Relaxed crystal structures

Sb2SeS2 (R3m), relaxed in r2SCAN+rVV10:
{"group": "R3m", "cell": {"a": 3.937, "c": 28.188}, "sites": [["Sb", "3a", 0, 0, 0], ["Sb", "3a", 0, 0, 0.2066], ["Se", "3a", 0, 0, 0.3895], ["S", "3a", 0, 0, 0.6028], ["S", "3a", 0, 0, 0.8234]]}

Sb2TeS2 (Pm), relaxed in r2SCAN+rVV10:
{"group": "Pm", "cell": {"a": 7.261, "b": 4.004, "c": 9.844, "beta": 104.15}, "sites": [["Sb", "1a", 0, 0, 0], ["Sb", "1a", 0.2291, 0, 0.6318], ["Sb", "1b", 0.466, 0.5, 0.9768], ["Sb", "1b", 0.7068, 0.5, 0.6078], ["Te", "1a", 0.8173, 0, 0.4315], ["Te", "1b", 0.3278, 0.5, 0.4379], ["S", "1a", 0.3478, 0, 0.1241], ["S", "1a", 0.5702, 0, 0.8056], ["S", "1b", 0.1373, 0.5, 0.8122], ["S", "1b", 0.9138, 0.5, 0.1388]]}

Tl2PbS2 (R-3m), relaxed in r2SCAN+rVV10:
{"group": "R-3m", "cell": {"a": 4.207, "c": 27.758}, "sites": [["Pb", "3a", 0, 0, 0], ["S", "6c", 0, 0, 0.3945], ["Tl", "6c", 0, 0, 0.2137]]}
